Relaxed crystal structures

HfTa2O7 (Ima2), relaxed in r2SCAN:
{"group": "Ima2", "cell": {"a": 17.795, "b": 4.842, "c": 5.685}, "sites": [["Hf", "4a", 0, 0, 0], ["Ta", "8c", 0.1512, 0.0035, 0.6646], ["O", "4b", 0.25, 0.8455, 0.6921], ["O", "8c", 0.1752, 0.2356, 0.4207], ["O", "8c", 0.0479, 0.2049, 0.7043], ["O", "8c", 0.1014, 0.7781, 0.9583]]}

TiTa2O7 (Ima2), relaxed in r2SCAN:
{"group": "Ima2", "cell": {"a": 17.373, "b": 4.72, "c": 5.636}, "sites": [["Ti", "4a", 0, 0, 0], ["Ta", "8c", 0.1488, 0.0002, 0.6552], ["O", "4b", 0.25, 0.839, 0.6839], ["O", "8c", 0.1745, 0.2221, 0.3984], ["O", "8c", 0.0432, 0.223, 0.6884], ["O", "8c", 0.0978, 0.7918, 0.9495]]}

HfTa2O7 (C2/c), relaxed in r2SCAN:
{"group": "C2/c", "cell": {"a": 17.717, "b": 4.893, "c": 5.629, "beta": 91.61}, "sites": [["Hf", "4c", 0.25, 0.25, 0], ["Ta", "8f", 0.0983, 0.2508, 0.3214], ["O", "4e", 0, 0.1036, 0.25], ["O", "8f", 0.0769, 0.4524, 0.5856], ["O", "8f", 0.2066, 0.4182, 0.305], ["O", "8f", 0.144, 0.0577, 0.002]]}

ScTa5O14 (C2), relaxed in r2SCAN:
{"group": "I2", "cell": {"a": 4.806, "b": 5.66, "c": 17.702, "beta": 90.18}, "sites": [["Sc", "2a", 0, -0.0013, 0], ["Ta", "2b", 0, -0.0029, 0.5], ["Ta", "4c", 0.0027, 0.6679, 0.1528], ["Ta", "4c", 0.0002, 0.6621, 0.3516], ["O", "4c", 0.843, 0.6935, 0.2501], ["O", "4c", 0.2338, 0.4187, 0.1755], ["O", "4c", 0.2267, 0.4137, 0.3259], ["O", "4c", 0.2242, 0.6945, 0.0445], ["O", "4c", 0.1964, 0.7093, 0.4523], ["O", "4c", 0.7876, 0.9581, 0.1035], ["O", "4c", 0.7791, 0.9614, 0.4025]]}

AlHfTa5O16 (P2), relaxed in r2SCAN:
{"group": "P2", "cell": {"a": 4.567, "b": 11.872, "c": 4.873, "beta": 89.56}, "sites": [["Ta", "1b", 0, 0.94, 0.5], ["Al", "1c", 0.5, 0.5582, 0], ["Hf", "1d", 0.5, 0.425, 0.5], ["Ta", "1a", 0, 0.3074, 0], ["Ta", "1b", 0, 0.6638, 0.5], ["Ta", "1c", 0.5, 0.8108, 0], ["Ta", "1d", 0.5, 0.1622, 0.5], ["O", "2e", 0.2445, 0.2006, 0.8059], ["O", "2e", 0.785, 0.7978, 0.68], ["O", "2e", 0.2618, 0.3005, 0.3246], ["O", "2e", 0.7201, 0.6743, 0.1764], ["O", "2e", 0.2518, 0.05, 0.3445], ["O", "2e", 0.7394, 0.9117, 0.1927], ["O", "2e", 0.2589, 0.4385, 0.8535], ["O", "2e", 0.7415, 0.5584, 0.6784]]}

Ta2WO8 (Cmm2), relaxed in r2SCAN:
{"group": "Cmm2", "cell": {"a": 6.606, "b": 10.24, "c": 3.855}, "sites": [["W", "2a", 0, 0, 0.05], ["Ta", "4e", 0, 0.3158, -0.0298], ["O", "2b", 0, 0.5, -0.0246], ["O", "8f", 0.1892, 0.1393, -0.0133], ["O", "2a", 0, 0, 0.5028], ["O", "4e", 0, 0.2978, 0.4808]]}

Ta2WO8 (Cmmm), relaxed in r2SCAN:
{"group": "Cmmm", "cell": {"a": 6.618, "b": 10.298, "c": 3.81}, "sites": [["W", "2a", 0, 0, 0], ["Ta", "4i", 0, 0.3165, 0], ["O", "2b", 0.5, 0, 0], ["O", "8p", 0.1903, 0.1394, 0], ["O", "2d", 0, 0, 0.5], ["O", "4j", 0, 0.2947, 0.5]]}

MgTa6O16 (Pm), relaxed in r2SCAN:
{"group": "Pm", "cell": {"a": 6.545, "b": 10.627, "c": 3.869, "beta": 89.99}, "sites": [["Mg", "1b", 0.1459, 0.5, 0.4962], ["Ta", "1a", -0.0142, 0, 0.0355], ["Ta", "1b", 0.5194, 0.5, -0.0033], ["Ta", "2c", 1.0106, 0.3026, 0.9955], ["Ta", "2c", 0.5007, 0.1818, 0.9963], ["O", "1b", 0.0399, 0.5, -0.0035], ["O", "1a", 0.5118, 0, -0.0012], ["O", "2c", 0.189, 0.1393, 0.0019], ["O", "2c", 0.8176, 0.1558, -0.0005], ["O", "2c", 0.32, 0.345, -0.0031], ["O", "2c", 0.7092, 0.3663, -0.0033], ["O", "1a", -0.0339, 0, 0.5112], ["O", "1b", 0.4521, 0.5, 0.4968], ["O", "2c", 0.0202, 0.3253, 0.4967], ["O", "2c", 0.5148, 0.1984, 0.4984]]}

CaTa6O16 (Pm), relaxed in r2SCAN:
{"group": "Pm", "cell": {"a": 6.218, "b": 11.239, "c": 3.866, "beta": 89.97}, "sites": [["Ca", "1b", -0.1534, 0.5, 0.498], ["Ta", "1a", -0.0598, 0, 0.0133], ["Ta", "1b", 0.435, 0.5, -0.0018], ["Ta", "2c", 1.012, 0.3003, 0.9982], ["Ta", "2c", 0.4913, 0.1731, 0.983], ["O", "1b", 0.1062, 0.5, -0.0018], ["O", "1a", 0.5696, 0, -0.0028], ["O", "2c", 0.1869, 0.1249, -0.0028], ["O", "2c", 0.8161, 0.1652, -0.001], ["O", "2c", 0.3341, 0.3308, -0.0012], ["O", "2c", 0.7311, 0.3848, -0.0028], ["O", "1a", -0.0687, 0, 0.5001], ["O", "1b", 0.4741, 0.5, 0.4982], ["O", "2c", 0.0234, 0.3169, 0.4982], ["O", "2c", 0.5125, 0.1907, 0.4958]]}

MgTa6O16 (Pmm2), relaxed in r2SCAN:
{"group": "Pmm2", "cell": {"a": 3.846, "b": 11.122, "c": 6.212}, "sites": [["Mg", "1a", 0, 0, 0], ["Ta", "1c", 0.5, 0, 0.3879], ["Ta", "1d", 0.5, 0.5, 0.8839], ["Ta", "2h", 0.5, 0.1925, 0.818], ["Ta", "2h", 0.5, 0.326, 0.3341], ["O", "1a", 0, 0, 0.3356], ["O", "1b", 0, 0.5, 0.9008], ["O", "1c", 0.5, 0, 0.7222], ["O", "1d", 0.5, 0.5, 0.258], ["O", "2g", 0, 0.166, 0.8206], ["O", "2g", 0, 0.3064, 0.3136], ["O", "2h", 0.5, 0.1114, 0.1016], ["O", "2h", 0.5, 0.1685, 0.4961], ["O", "2h", 0.5, 0.3321, 0.0094], ["O", "2h", 0.5, 0.3741, 0.6402]]}

CrTa6O16 (Pm), relaxed in r2SCAN:
{"group": "Pm", "cell": {"a": 6.423, "b": 10.842, "c": 3.881, "beta": 89.94}, "sites": [["Cr", "1b", 0.0796, 0.5, 0.4998], ["Ta", "1a", 0.9578, 0, 0.0326], ["Ta", "1b", 0.5035, 0.5, -0.0004], ["Ta", "2c", 0.0068, 0.299, 0.9994], ["Ta", "2c", 0.4901, 0.1794, 0.99], ["O", "1b", 0.0482, 0.5, -0.0002], ["O", "1a", 0.5177, 0, 0.0002], ["O", "2c", 0.1766, 0.1332, 0.0034], ["O", "2c", 0.8081, 0.1601, 0.001], ["O", "2c", 0.3144, 0.3367, -0.0003], ["O", "2c", 0.7063, 0.3716, -0.0013], ["O", "1a", 0.9347, 0, 0.509], ["O", "1b", 0.4399, 0.5, 0.4995], ["O", "2c", 0.0111, 0.3191, 0.4998], ["O", "2c", 0.5065, 0.1943, 0.5]]}

HfTa2O7 (Cm), relaxed in r2SCAN:
{"group": "Cm", "cell": {"a": 20.8, "b": 3.861, "c": 12.096, "beta": 119.63}, "sites": [["Ta", "2a", 0, 0, 0], ["Ta", "2a", 0.8939, 0, 0.6351], ["Ta", "2a", 0.1065, 0, 0.3666], ["Ta", "2a", 0.1825, 0, -0.0025], ["Ta", "2a", 0.8157, 0, -0.0029], ["Hf", "2a", 0.0778, 0, 0.6331], ["Hf", "2a", 0.9205, 0, 0.3625], ["Hf", "2a", 0.7086, 0, 0.632], ["Ta", "2a", 0.2907, 0, 0.367], ["O", "2a", 0.9545, 0, 0.8069], ["O", "2a", 0.0495, 0, 0.1943], ["O", "2a", 0.1002, 0, 0.0181], ["O", "2a", 0.9021, 0, -0.0137], ["O", "2a", 0.1269, 0, 0.8204], ["O", "2a", 0.872, 0, 0.1796], ["O", "2a", 0.7547, 0, 0.8137], ["O", "2a", 0.2448, 0, 0.1963], ["O", "2a", 0.9697, 0, 0.5752], ["O", "2a", 0.0282, 0, 0.416], ["O", "2a", 0.7994, 0, 0.6189], ["O", "2a", 0.2078, 0, 0.3882], ["O", "2a", 0.5003, 0, -0.0008], ["O", "2a", 0.3759, 0, 0.5819], ["O", "2a", 0.6243, 0, 0.4086], ["O", "2a", 0.7103, 0, 0.0085], ["O", "2a", 0.289, 0, -0.0016], ["O", "2a", 0.6017, 0, 0.6262], ["O", "2a", 0.3935, 0, 0.3716], ["O", "2a", 0.1718, 0, 0.5856], ["O", "2a", 0.8209, 0, 0.4036]]}

HfTa2O7 (Pnna), relaxed in r2SCAN:
{"group": "Pnna", "cell": {"a": 5.676, "b": 17.717, "c": 4.856}, "sites": [["Hf", "4d", 0.5362, 0.25, 0.25], ["Ta", "8e", 0.1982, 0.0982, 0.2535], ["O", "4c", 0.25, 0, 0.0963], ["O", "8e", 0.948, 0.0739, 0.4734], ["O", "8e", 0.2396, 0.2019, 0.4534], ["O", "8e", 0.4982, 0.1478, 0.0331]]}

HfTa2O7 (Pnma), relaxed in r2SCAN:
{"group": "Pnma", "cell": {"a": 5.63, "b": 17.836, "c": 4.89}, "sites": [["Hf", "4a", 0, 0, 0], ["Ta", "8d", 0.6688, 0.1509, 0.0006], ["O", "4c", 0.7107, 0.25, 0.8565], ["O", "8d", 0.4037, 0.1715, 0.2072], ["O", "8d", 0.6913, 0.0429, 0.1683], ["O", "8d", 0.9875, 0.1055, 0.8063]]}
